Relaxed structures from a DFT study of Si on Ga's site next to a vacancy of O in InGaZnO4 (P2/m)

They can include metastable forms and reference structures, such as a clean host or a free molecule. Learned potentials proposed many of the starting structures, and made any amorphous part.

A periodic cell (Ga23In24O95SiZn24, charge +2, net moment 1 μB), relaxed in HSE06:
167
Lattice="-6.6269 -7.6318 8.5523 -6.6422 7.5823 -8.6074 -3.3892 -9.5682 -8.6349" pbc="T T T"
O -9.978 -1.642 -15.005
O -13.34 -5.804 -12.833
O -6.705 -5.777 -12.786
O -8.409 -2.886 -12.826
O -10.019 -0.074 -12.842
O -9.998 -5.789 -12.679
O -11.617 -2.904 -12.709
O -8.308 2.784 -12.679
In -11.678 -4.852 -11.703
In -8.358 -4.838 -11.684
In -6.693 -1.948 -11.681
In -10.015 -2.012 -11.587
In -8.295 0.922 -11.584
O -11.718 -6.77 -10.69
O -6.723 -3.872 -10.678
O -8.374 -1.015 -10.68
O -10.009 -3.91 -10.555
O -8.342 -6.743 -10.546
Zn -11.676 -6.729 -8.71
Zn -5.064 -6.715 -8.721
Zn -6.69 -3.865 -8.686
Zn -8.33 -1.013 -8.665
Ga -13.366 -9.596 -8.628
Ga -6.722 -9.596 -8.615
Ga -8.371 -6.732 -8.609
Ga -10.016 -3.886 -8.599
Ga -5.031 -1.001 -8.598
Ga -6.667 1.854 -8.574
Ga -8.319 4.7 -8.591
O -10.055 -2.001 -8.458
O -13.437 -7.695 -8.367
O -6.729 -7.7 -8.362
O -8.399 -4.854 -8.409
O -6.711 3.738 -8.377
O -9.972 -7.651 -8.31
O -11.622 -4.8 -8.315
O -6.623 -1.939 -8.3
O -8.271 0.929 -8.318
O -4.973 -4.834 -8.234
O -13.366 -9.61 -6.481
O -6.755 -9.614 -6.463
O -15.293 -6.918 -6.468
O -8.38 -6.749 -6.459
O -10.037 -3.883 -6.468
O -11.683 -1.049 -6.475
O -9.956 -9.551 -6.378
O -4.713 -6.836 -6.405
O -11.619 -6.69 -6.358
O -13.262 -3.852 -6.353
O -3.387 -3.858 -6.443
O -8.258 -0.972 -6.352
O -5.049 -1.018 -6.439
O -6.7 1.837 -6.434
O -8.338 4.708 -6.426
O -6.591 -3.837 -6.338
O -9.902 1.885 -6.342
O -4.93 4.796 -6.293
Ga -14.959 -10.52 -6.191
Ga -8.358 -10.535 -6.17
Ga -9.996 -7.667 -6.167
Ga -11.638 -4.806 -6.156
Zn -11.66 -10.545 -6.092
Zn -5.062 -10.512 -6.072
Zn -13.338 -7.682 -6.11
Zn -6.691 -7.695 -6.08
Zn -8.33 -4.805 -6.072
Ga -4.968 -4.79 -6.148
Ga -6.643 -1.944 -6.133
Ga -8.292 0.909 -6.128
Zn -9.974 -1.953 -6.049
Zn -3.342 -1.913 -6.041
Zn -4.991 0.918 -6.036
Zn -6.638 3.772 -6.033
Si -3.365 -7.648 -5.872
O -8.357 -10.518 -4.223
O -10.001 -7.674 -4.227
O -5 -4.865 -4.234
O -11.642 -4.802 -4.214
O -13.292 -1.95 -4.21
O -6.659 -1.948 -4.192
O -8.302 0.898 -4.185
O -10.007 -13.371 -4.125
O -11.644 -10.519 -4.105
O -13.324 -7.647 -4.131
O -6.62 -7.63 -4.113
O -8.308 -4.788 -4.09
O -9.949 -1.929 -4.068
O -3.317 -1.922 -4.054
O -11.596 0.904 -4.095
O -4.965 0.928 -4.045
In -11.67 -12.44 -3.124
In -8.353 -12.42 -3.146
In -10.003 -9.573 -3.085
In -6.683 -9.564 -3.111
In -11.642 -6.715 -3.117
In -8.339 -6.707 -3.11
In -13.287 -3.856 -3.105
In -9.979 -3.849 -3.071
In -6.669 -3.845 -3.095
In -3.337 -3.842 -3.079
In -11.623 -0.996 -3.085
In -8.308 -0.994 -3.05
In -4.993 -0.989 -3.055
In -1.678 -0.965 -3.051
In -9.945 1.854 -3.108
In -3.323 1.879 -3.053
In -5.05 -6.687 -2.991
In -6.635 1.864 -3.042
O -11.665 -14.38 -2.099
O -6.711 -11.486 -2.108
O -8.343 -8.62 -2.111
O -10.004 -5.772 -2.097
O -3.369 -5.764 -2.072
O -11.657 -2.894 -2.072
O -5.015 -2.931 -2.086
O -6.663 -0.053 -2.052
O -8.371 -14.344 -2.02
O -9.999 -11.506 -1.965
O -11.664 -8.618 -1.998
O -5.017 -8.603 -1.964
O -13.276 -5.753 -1.976
O -6.686 -5.738 -1.954
O -8.31 -2.895 -1.95
O -1.674 -2.867 -1.927
O -9.983 -0.02 -1.923
O -3.31 -0.017 -1.912
Ga -8.381 -14.348 -0.137
Zn -6.673 -11.468 -0.121
Zn -8.33 -8.611 -0.118
Zn -9.982 -5.756 -0.112
Zn -3.34 -5.737 -0.062
Zn -11.63 -2.902 -0.09
Zn -4.993 -2.89 -0.095
Zn -6.644 -0.028 -0.066
Ga -10 -11.497 -0.031
Ga -5.028 -8.614 0.006
Ga -6.683 -5.75 -0.003
Ga -8.327 -2.895 -0.009
O -10.047 -9.616 0.141
O -8.387 -12.507 0.226
O -11.689 -6.755 0.164
O -5.066 -6.727 0.166
O -6.712 -3.868 0.199
O -8.376 -1.009 0.192
O -6.63 -9.54 0.281
O -8.279 -6.677 0.293
O -9.929 -3.816 0.295
O -3.279 -3.794 0.317
O -4.929 -0.953 0.306
O -1.694 -0.981 0.266
O -11.612 -0.93 0.365
O -8.347 -2.905 2.149
O -8.254 -8.572 2.245
O -6.689 -5.772 2.15
O -9.907 -5.71 2.256
O -4.914 -2.842 2.279
Ga -6.648 -9.546 2.445
Ga -8.298 -6.689 2.43
Ga -9.942 -3.83 2.446
Zn -8.333 -12.427 2.498
Zn -4.98 -6.69 2.522
Zn -6.637 -3.828 2.513
Ga -3.299 -3.811 2.461
O -8.303 -6.697 4.388
In -6.637 -5.73 5.449
O -6.662 -7.605 6.54
Zn -6.639 -7.654 8.471
